Relaxed surfaces of Ni3Sb (Pmmn)

Miller indices refer to the conventional cell with roughly a = 4.2 Å, b = 5.3 Å, c = 4.5 Å. A slab's termination, or an adsorbate's site, needn't be the most stable one. Unless it was free, the lattice is the bulk crystal's, which may come from another functional.

A (110) slab (24 Ni and 8 Sb atoms), relaxed in PBEsol:
32
Lattice="4.4783 0 0 0 6.7357 0 0 0 27.435" pbc="T T F"
Sb 4.001 2.745 7.295
Sb 2.962 6.608 7.986
Ni 1.69 3.493 8.287
Ni 0.79 1.066 8.836
Ni 3.874 4.482 9.016
Ni 3.01 2.003 9.609
Ni 1.518 5.448 9.672
Ni 0.798 2.975 10.429
Ni 3.767 6.436 10.441
Ni 1.519 0.686 11.205
Ni 2.981 4.036 11.206
Sb 3.714 1.687 12.062
Sb 0.767 5.025 12.057
Ni 1.483 2.704 12.882
Ni 3 6.067 12.88
Ni 0.848 0.359 13.684
Ni 3.63 3.73 13.713
Ni 2.996 1.385 14.515
Ni 1.478 4.757 14.518
Sb 0.765 2.402 15.335
Sb 3.712 5.8 15.34
Ni 1.497 0.053 16.191
Ni 2.96 3.402 16.192
Ni 3.681 1.114 16.969
Ni 0.711 4.388 16.956
Ni 2.96 5.376 17.725
Ni 1.468 2.085 17.788
Ni 0.605 6.342 18.381
Ni 3.688 3.023 18.561
Ni 2.788 0.595 19.11
Sb 1.516 4.216 19.411
Sb 0.478 1.344 20.102

A (110) slab (24 Ni and 8 Sb atoms), relaxed in PBEsol with the first 12 atoms held:
32
Lattice="4.4783 0 0 0 6.7357 0 0 0 26.612" pbc="T T F"
Ni 1.475 2.708 11.252
Ni 3.004 6.076 11.252
Ni 0.825 0.363 12.073
Ni 3.653 3.731 12.073
Ni 3.004 1.385 12.894
Ni 1.475 4.753 12.894
Sb 0.789 2.409 13.718
Sb 3.689 5.777 13.718
Ni 1.475 0.066 14.541
Ni 3.004 3.434 14.541
Ni 3.653 1.088 15.362
Ni 0.825 4.456 15.362
Sb 0.837 0.948 7.138
Sb 3.641 4.316 7.138
Ni 3.053 1.996 7.987
Ni 1.426 5.364 7.987
Ni 0.83 2.999 8.737
Ni 3.648 6.367 8.737
Ni 1.489 0.661 9.61
Ni 2.99 4.029 9.61
Sb 3.705 1.679 10.414
Sb 0.773 5.047 10.414
Ni 1.507 2.105 16.169
Ni 2.971 5.473 16.169
Sb 3.723 3.143 16.987
Sb 0.756 6.511 16.987
Ni 3.047 0.742 17.919
Ni 1.432 4.11 17.919
Ni 0.829 1.78 18.611
Ni 3.649 5.148 18.611
Ni 2.958 2.771 19.237
Ni 1.52 6.139 19.237

A (001) slab (18 Ni and 6 Sb atoms), relaxed in PBEsol:
24
Lattice="4.2187 0 0 0 5.2509 0 0 0 26.1369" pbc="T T F"
Sb 1.055 1.313 7.062
Ni 1.055 3.938 7.333
Ni 3.164 2.642 7.841
Ni 3.164 5.234 7.841
Ni 1.055 0.03 9.348
Ni 1.055 2.595 9.348
Ni 3.164 1.313 10.008
Sb 3.164 3.938 10.046
Sb 1.055 1.313 11.624
Ni 1.055 3.938 11.628
Ni 3.164 0.005 12.308
Ni 3.164 2.62 12.308
Ni 1.055 2.631 13.829
Ni 1.055 5.246 13.829
Ni 3.164 1.313 14.509
Sb 3.164 3.938 14.513
Sb 1.055 1.313 16.091
Ni 1.055 3.938 16.129
Ni 3.164 2.655 16.789
Ni 3.164 5.221 16.789
Ni 1.055 0.017 18.296
Ni 1.055 2.609 18.296
Ni 3.164 1.313 18.804
Sb 3.164 3.938 19.075

A (100) slab (18 Ni and 6 Sb atoms), relaxed in PBEsol:
24
Lattice="4.4783 0 0 0 5.2509 0 0 0 24.8268" pbc="T T F"
Sb 0.762 3.938 7
Ni 3.002 0.033 7.204
Ni 0.798 1.313 7.22
Ni 3.002 2.593 7.204
Ni 1.468 2.655 9.234
Ni 1.468 5.222 9.234
Sb 3.685 1.313 9.273
Ni 3.658 3.938 9.258
Ni 0.838 1.313 11.352
Ni 3.004 2.626 11.367
Sb 0.788 3.938 11.35
Ni 3.004 5.25 11.367
Ni 1.474 0.001 13.46
Sb 3.69 1.313 13.477
Ni 1.474 2.625 13.46
Ni 3.64 3.938 13.475
Ni 3.01 0.029 15.593
Ni 0.82 1.313 15.568
Ni 3.01 2.596 15.593
Sb 0.793 3.938 15.553
Ni 1.476 2.658 17.622
Ni 3.681 3.938 17.607
Ni 1.476 5.218 17.622
Sb 3.716 1.313 17.827

A (021) slab (30 Ni and 10 Sb atoms), relaxed in PBEsol:
40
Lattice="4.2187 0 0 0 10.3824 0 0 0 24.1741" pbc="T T F"
Sb 3.164 5.245 7.124
Ni 3.164 7.809 7.338
Ni 3.164 10.311 7.33
Ni 3.164 2.664 7.391
Sb 1.055 1.333 7.671
Ni 1.055 9.043 7.861
Ni 1.055 3.975 7.999
Ni 1.055 6.62 7.97
Ni 3.164 1.32 9.46
Ni 3.164 3.868 9.457
Ni 3.164 6.46 9.477
Sb 3.164 9.071 9.471
Ni 1.055 2.571 10.122
Ni 1.055 0.093 10.171
Sb 1.055 5.233 10.219
Ni 1.055 7.81 10.227
Sb 3.164 2.508 11.686
Ni 3.164 5.134 11.718
Ni 3.164 7.691 11.699
Ni 3.164 10.327 11.718
Ni 1.055 1.263 12.456
Ni 1.055 3.9 12.475
Ni 1.055 6.456 12.456
Sb 1.055 9.082 12.488
Ni 3.164 3.78 13.947
Ni 3.164 1.114 14.003
Sb 3.164 6.357 13.955
Ni 3.164 9.019 14.052
Sb 1.055 2.52 14.703
Ni 1.055 5.13 14.697
Ni 1.055 7.722 14.717
Ni 1.055 10.27 14.714
Ni 3.164 4.97 16.204
Ni 3.164 7.615 16.175
Ni 3.164 2.547 16.313
Sb 3.164 10.257 16.503
Ni 1.055 1.279 16.844
Ni 1.055 3.781 16.836
Ni 1.055 8.926 16.784
Sb 1.055 6.345 17.051
